Relaxed surfaces of BaMoO4 (I41/a)

Miller indices refer to the conventional cell with roughly a = 5.6 Å, c = 12.8 Å. A slab's termination, or an adsorbate's site, needn't be the most stable one. Unless it was free, the lattice is the bulk crystal's, which may come from another functional.

A (001) slab (4 Ba, 4 Mo and 16 O atoms), relaxed in r2SCAN:
24
Lattice="5.6156 0 0 0 5.6156 0 0 0 27.3462" pbc="T T F"
O 2.035 3 8.01
O 3.581 5.424 8.01
Ba 0 1.404 8.921
Mo 2.808 4.212 9.012
O 4.112 3.416 9.954
O 1.503 5.007 9.954
O 4.118 0.689 11.066
O 1.497 2.119 11.066
Mo 2.808 1.404 12.033
Ba 0 4.212 12.097
O 2.13 0.118 13.04
O 3.485 2.69 13.04
O 4.938 0.118 14.306
O 0.678 2.69 14.306
Ba 2.808 4.212 15.249
Mo 0 1.404 15.314
O 1.311 0.689 16.28
O 4.305 2.119 16.28
O 1.305 3.416 17.392
O 4.311 5.007 17.392
Mo 0 4.212 18.334
Ba 2.808 1.404 18.425
O 4.843 3 19.336
O 0.773 5.424 19.336

A (112) slab (8 Ba, 8 Mo and 32 O atoms), relaxed in r2SCAN:
48
Lattice="7.5139 0 0 0 7.9417 0 0 0 29.3383" pbc="T T F"
O 5.428 7.32 7.976
O 1.385 7.604 8.766
O 3.47 1.62 9.02
O 0.786 2.489 9.385
Mo 1.905 1.099 9.619
Mo 5.636 6.868 9.605
Ba 5.671 2.823 9.744
Ba 1.773 5.083 9.664
O 6.688 5.402 9.66
O 4.046 6.368 10.265
O 6.249 0.344 10.53
O 3.42 3.52 11.288
O 1.988 0.666 11.353
O 6.696 3.524 12.12
O 1.329 5.434 12.294
O 6.191 6.326 12.82
Ba 3.543 6.969 12.937
Ba 7.301 0.952 12.987
Mo 3.507 3.008 12.982
Mo 7.283 4.95 12.995
O 4.592 1.607 13.08
O 1.927 2.57 13.659
O 4.122 4.379 13.92
O 1.341 7.36 14.623
O 7.391 4.553 14.716
O 4.61 7.533 15.419
O 6.805 1.401 15.679
O 4.141 2.364 16.259
Mo 1.449 6.962 16.343
Mo 5.225 0.963 16.356
Ba 1.431 3.019 16.351
Ba 5.19 4.944 16.401
O 2.541 5.587 16.518
O 7.403 6.479 17.044
O 2.036 0.447 17.218
O 6.744 3.305 17.985
O 5.312 0.451 18.051
O 2.484 3.627 18.808
O 4.687 5.545 19.073
Ba 3.061 1.148 19.594
Mo 6.828 2.872 19.719
Mo 3.097 5.045 19.733
O 2.044 6.511 19.679
Ba 6.959 6.83 19.674
O 0.433 1.482 19.954
O 5.262 2.351 20.318
O 7.347 4.309 20.573
O 3.304 4.593 21.363

A (101) slab (6 Ba, 6 Mo and 24 O atoms), relaxed in r2SCAN:
36
Lattice="5.6156 0 0 -2.8078 6.9695 0 0 0 29.9343" pbc="T T F"
O 3.173 2.282 8.014
Ba 1.469 0.241 8.179
O -0.871 4.662 8.297
O 1.966 5.956 8.852
Mo 4.26 3.165 9.08
O 0.083 2.134 9.351
O 2.853 0.374 10.365
Mo 1.396 6.191 10.491
O 3.507 3.522 10.655
O 0.757 4.724 11.254
O 2.757 6.805 11.453
Ba 1.407 2.147 11.79
Ba -1.404 5.025 12.994
O 2.94 0.317 13.304
O -0.743 2.417 13.537
O 2.08 3.562 14.015
Mo 4.227 0.967 14.327
O 2.745 6.781 14.54
O 0.063 5.078 15.395
Mo 1.389 3.922 15.607
O 3.535 1.328 15.919
O 0.743 2.472 16.397
O 2.676 4.572 16.631
Ba -1.404 6.834 16.941
Ba 4.209 2.742 18.144
O 0.051 5.054 18.481
O 4.858 0.166 18.68
O 2.108 1.368 19.279
Mo 1.412 5.668 19.443
O 2.763 4.515 19.569
O -0.083 2.755 20.583
Mo 1.356 1.725 20.854
O 0.841 5.903 21.082
O 0.871 0.227 21.637
Ba -1.469 4.649 21.755
O 2.443 2.607 21.92

A (114) slab (10 Ba, 10 Mo and 40 O atoms), relaxed in r2SCAN:
60
Lattice="7.9417 0 0 3.9709 10.1863 0 0 0 29.0882" pbc="T T F"
O 8.454 1.52 8.116
O 5.568 1.074 8.414
O 8.697 5.689 8.554
Ba 3.009 1.578 9.052
Mo 7.003 1.874 9.058
O 6.661 3.601 9.118
Mo 9.079 5.302 10.168
O 1.691 3.589 10.273
Ba 5.145 5.305 10.37
O 8.189 8.71 10.362
O 2.566 6.302 10.611
O 7.317 1.227 10.706
O 5.441 7.936 10.862
O 4.481 2.676 11.044
O 7.659 5.61 11.243
O 2.428 0.418 11.328
Ba 10.774 8.847 11.412
Mo 6.836 8.879 11.447
Ba 0.977 2.249 12.653
Mo 4.952 2.205 12.689
O 5.348 0.483 12.821
O 4.464 5.514 12.949
O 7.33 8.361 13.074
O 6.355 3.185 13.152
O 9.605 4.801 13.469
O 4.504 9.729 13.452
O 3.569 2.498 13.749
O 10.483 7.493 13.814
Ba 7.047 5.764 13.926
Mo 3.036 5.796 13.97
Mo 4.905 9.284 15.118
Ba 8.836 9.316 15.162
O 8.343 2.396 15.339
O 5.401 7.587 15.274
O 2.308 0.093 15.619
O 3.438 5.351 15.636
O 5.557 1.709 15.936
O 8.553 6.719 16.014
O 11.419 9.566 16.14
O 6.564 4.411 16.267
Ba 2.994 2.644 16.435
Mo 6.96 2.688 16.399
Mo 9.047 6.2 17.641
Ba 5.109 6.233 17.676
O 9.484 4.476 17.76
O 8.224 9.47 17.845
O 7.431 2.218 18.044
O 10.443 7.144 18.227
O 4.595 3.666 18.382
O 5.376 8.778 18.477
O 7.694 6.37 18.726
Ba 10.739 9.775 18.718
O 2.279 1.304 18.815
Mo 6.804 9.778 18.921
O 5.252 1.292 19.97
Mo 4.909 3.02 20.03
Ba 8.903 3.315 20.036
O 7.186 9.391 20.534
O 6.345 3.82 20.674
O 3.458 3.374 20.972
